Relaxed structures: Ba2VN3

In Ba2VN3, one N atom in 18 (6-fold site) was replaced by C, P or S. All runs used one cell of 36 atoms, in which the atoms and the lattice relaxed.

C substituting for N (6-fold site) in Ba2VN3 (Cmcm), 1 in 18, spin-polarized, relaxed in r2SCAN:
{"group": "C2/m", "cell": {"a": 13.434, "b": 12.016, "c": 8.8, "beta": 103.11}, "sites": [["Ba", "8j", 0.0064, 0.1489, 0.2694], ["Ba", "8j", 0.1571, 0.3494, 0.0698], ["Ba", "8j", 0.1739, 0.3502, 0.5973], ["C", "2a", 0, 0, 0], ["N", "2d", 0, 0.5, 0.5], ["N", "4i", 0.1656, 0.5, 0.3342], ["N", "4i", 0.1702, 0, 0.8334], ["N", "8j", 0.0228, 0.3742, 0.7943], ["N", "8j", 0.145, 0.1258, 0.5395], ["N", "8j", 0.1893, 0.1268, 0.1295], ["V", "4i", 0.0248, 0.5, 0.3013], ["V", "4i", 0.1465, 0, 0.0335], ["V", "4i", 0.1934, 0, 0.6347]]}

C substituting for N (6-fold site) in Ba2VN3 (Cmcm), 1 in 18, spin-polarized, relaxed in PBEsol:
{"group": "C2/m", "cell": {"a": 13.29, "b": 11.898, "c": 8.712, "beta": 103.04}, "sites": [["Ba", "8j", 0.0061, 0.1489, 0.268], ["Ba", "8j", 0.1576, 0.3491, 0.0708], ["Ba", "8j", 0.1733, 0.3499, 0.5963], ["C", "2a", 0, 0, 0], ["N", "2d", 0, 0.5, 0.5], ["N", "4i", 0.1656, 0.5, 0.3337], ["N", "4i", 0.1696, 0, 0.8334], ["N", "8j", 0.0238, 0.3728, 0.7962], ["N", "8j", 0.1442, 0.1272, 0.5377], ["N", "8j", 0.1901, 0.1282, 0.1321], ["V", "4i", 0.024, 0.5, 0.2998], ["V", "4i", 0.1469, 0, 0.0351], ["V", "4i", 0.1926, 0, 0.6334]]}

C substituting for N (6-fold site) in Ba2VN3 (Cmcm), 1 in 18, spin-polarized, relaxed in r2SCAN+rVV10:
{"group": "C2/m", "cell": {"a": 13.377, "b": 11.971, "c": 8.762, "beta": 103.16}, "sites": [["Ba", "8j", 0.0061, 0.1491, 0.2687], ["Ba", "8j", 0.1575, 0.3492, 0.0704], ["Ba", "8j", 0.1735, 0.35, 0.5967], ["C", "2a", 0, 0, 0], ["N", "2d", 0, 0.5, 0.5], ["N", "4i", 0.1655, 0.5, 0.334], ["N", "4i", 0.1701, 0, 0.8334], ["N", "8j", 0.0232, 0.3737, 0.795], ["N", "8j", 0.1447, 0.1263, 0.5388], ["N", "8j", 0.1896, 0.1273, 0.1304], ["V", "4i", 0.0244, 0.5, 0.3006], ["V", "4i", 0.1468, 0, 0.0342], ["V", "4i", 0.1931, 0, 0.6341]]}

P substituting for N (6-fold site) in Ba2VN3 (Cmcm), 1 in 18, relaxed in r2SCAN:
{"group": "C2", "cell": {"a": 13.858, "b": 11.598, "c": 8.957, "beta": 104.25}, "sites": [["Ba", "4c", 0.0007, 0.1377, 0.7433], ["Ba", "4c", 0.0039, 0.8241, 0.6877], ["Ba", "4c", 0.1362, 0.3782, 0.0362], ["Ba", "4c", 0.1558, 0.683, 0.0896], ["Ba", "4c", 0.1565, 0.3382, 0.5649], ["Ba", "4c", 0.2017, 0.6289, 0.6405], ["N", "2b", 0, 0.5475, 0.5], ["N", "4c", 0.0081, 0.3687, 0.7426], ["N", "4c", 0.0334, 0.6141, 0.8278], ["N", "4c", 0.1333, 0.1086, 0.531], ["N", "4c", 0.1591, 0.1477, 0.0863], ["N", "4c", 0.163, 0.8566, 0.5481], ["N", "4c", 0.1648, 0.5231, 0.34], ["N", "4c", 0.179, 0.9907, 0.8329], ["N", "4c", 0.2391, 0.918, 0.157], ["P", "2a", 0, 0.918, 0], ["V", "4c", 0.0266, 0.5125, 0.3099], ["V", "4c", 0.1573, 0.0034, 0.0272], ["V", "4c", 0.1997, 0.9935, 0.6356]]}

P substituting for N (6-fold site) in Ba2VN3 (Cmcm), 1 in 18, relaxed in PBEsol:
{"group": "C2", "cell": {"a": 13.729, "b": 11.463, "c": 8.872, "beta": 104.24}, "sites": [["Ba", "4c", 0.0008, 0.1374, 0.7441], ["Ba", "4c", 0.0048, 0.8238, 0.6875], ["Ba", "4c", 0.1365, 0.3785, 0.0367], ["Ba", "4c", 0.1557, 0.3386, 0.5649], ["Ba", "4c", 0.1558, 0.6839, 0.0911], ["Ba", "4c", 0.2018, 0.6291, 0.639], ["N", "2b", 0, 0.5489, 0.5], ["N", "4c", 0.0102, 0.3679, 0.7442], ["N", "4c", 0.0336, 0.6163, 0.8304], ["N", "4c", 0.1327, 0.11, 0.529], ["N", "4c", 0.1581, 0.1485, 0.0899], ["N", "4c", 0.162, 0.8549, 0.5464], ["N", "4c", 0.1646, 0.5224, 0.3396], ["N", "4c", 0.1781, 0.9906, 0.8324], ["N", "4c", 0.24, 0.9162, 0.1579], ["P", "2a", 0, 0.9159, 0], ["V", "4c", 0.0259, 0.5131, 0.3086], ["V", "4c", 0.1568, 0.003, 0.0283], ["V", "4c", 0.1991, 0.9933, 0.6347]]}

P substituting for N (6-fold site) in Ba2VN3 (Cmcm), 1 in 18, relaxed in r2SCAN+rVV10:
{"group": "C2", "cell": {"a": 13.795, "b": 11.532, "c": 8.922, "beta": 104.22}, "sites": [["Ba", "4c", 0.0009, 0.137, 0.7438], ["Ba", "4c", 0.0036, 0.823, 0.6872], ["Ba", "4c", 0.135, 0.38, 0.0354], ["Ba", "4c", 0.1559, 0.3376, 0.564], ["Ba", "4c", 0.1579, 0.6842, 0.0904], ["Ba", "4c", 0.2021, 0.6288, 0.6414], ["N", "2b", 0, 0.5512, 0.5], ["N", "4c", 0.0077, 0.3682, 0.7405], ["N", "4c", 0.0347, 0.6134, 0.8301], ["N", "4c", 0.1319, 0.1081, 0.5309], ["N", "4c", 0.1589, 0.1489, 0.0839], ["N", "4c", 0.1639, 0.8554, 0.5461], ["N", "4c", 0.1649, 0.5246, 0.3399], ["N", "4c", 0.1788, 0.9885, 0.8326], ["N", "4c", 0.2398, 0.9187, 0.1583], ["P", "2a", 0, 0.9167, 0], ["V", "4c", 0.0264, 0.5134, 0.3098], ["V", "4c", 0.1571, 0.0032, 0.0271], ["V", "4c", 0.1995, 0.9929, 0.635]]}

S substituting for N (6-fold site) in Ba2VN3 (Cmcm), 1 in 18, spin-polarized, relaxed in r2SCAN:
{"group": "C2/m", "cell": {"a": 13.791, "b": 11.907, "c": 8.9, "beta": 103.54}, "sites": [["Ba", "8j", 0.0005, 0.1523, 0.2806], ["Ba", "8j", 0.1534, 0.3463, 0.0709], ["Ba", "8j", 0.1725, 0.3514, 0.5967], ["N", "2d", 0, 0.5, 0.5], ["N", "4i", 0.1661, 0.5, 0.3411], ["N", "4i", 0.1793, 0, 0.8326], ["N", "8j", 0.0182, 0.3725, 0.7914], ["N", "8j", 0.143, 0.1267, 0.5396], ["N", "8j", 0.2111, 0.1262, 0.1259], ["S", "2a", 0, 0, 0], ["V", "4i", 0.0271, 0.5, 0.3043], ["V", "4i", 0.1663, 0, 0.0361], ["V", "4i", 0.1956, 0, 0.6332]]}

S substituting for N (6-fold site) in Ba2VN3 (Cmcm), 1 in 18, spin-polarized, relaxed in PBEsol:
{"group": "C2/m", "cell": {"a": 13.649, "b": 11.793, "c": 8.81, "beta": 103.57}, "sites": [["Ba", "8j", 0.0007, 0.1522, 0.7205], ["Ba", "8j", 0.1539, 0.346, 0.0718], ["Ba", "8j", 0.1717, 0.3514, 0.5957], ["N", "2d", 0, 0.5, 0.5], ["N", "4i", 0.166, 0.5, 0.3403], ["N", "4i", 0.1789, 0, 0.8328], ["N", "8j", 0.0194, 0.371, 0.7935], ["N", "8j", 0.142, 0.128, 0.5378], ["N", "8j", 0.2126, 0.1274, 0.1266], ["S", "2a", 0, 0, 0], ["V", "4i", 0.0262, 0.5, 0.3027], ["V", "4i", 0.1664, 0, 0.0369], ["V", "4i", 0.1951, 0, 0.6317]]}

S substituting for N (6-fold site) in Ba2VN3 (Cmcm), 1 in 18, spin-polarized, relaxed in r2SCAN+rVV10:
{"group": "C2/m", "cell": {"a": 13.723, "b": 11.866, "c": 8.86, "beta": 103.52}, "sites": [["Ba", "8j", 0.0006, 0.1523, 0.2798], ["Ba", "8j", 0.1537, 0.3462, 0.0715], ["Ba", "8j", 0.1722, 0.3512, 0.5958], ["N", "2d", 0, 0.5, 0.5], ["N", "4i", 0.1659, 0.5, 0.3401], ["N", "4i", 0.1789, 0, 0.8328], ["N", "8j", 0.0189, 0.3721, 0.7924], ["N", "8j", 0.1431, 0.127, 0.5388], ["N", "8j", 0.2109, 0.1268, 0.1271], ["S", "2a", 0, 0, 0], ["V", "4i", 0.0265, 0.5, 0.3034], ["V", "4i", 0.1663, 0, 0.0371], ["V", "4i", 0.1955, 0, 0.633]]}
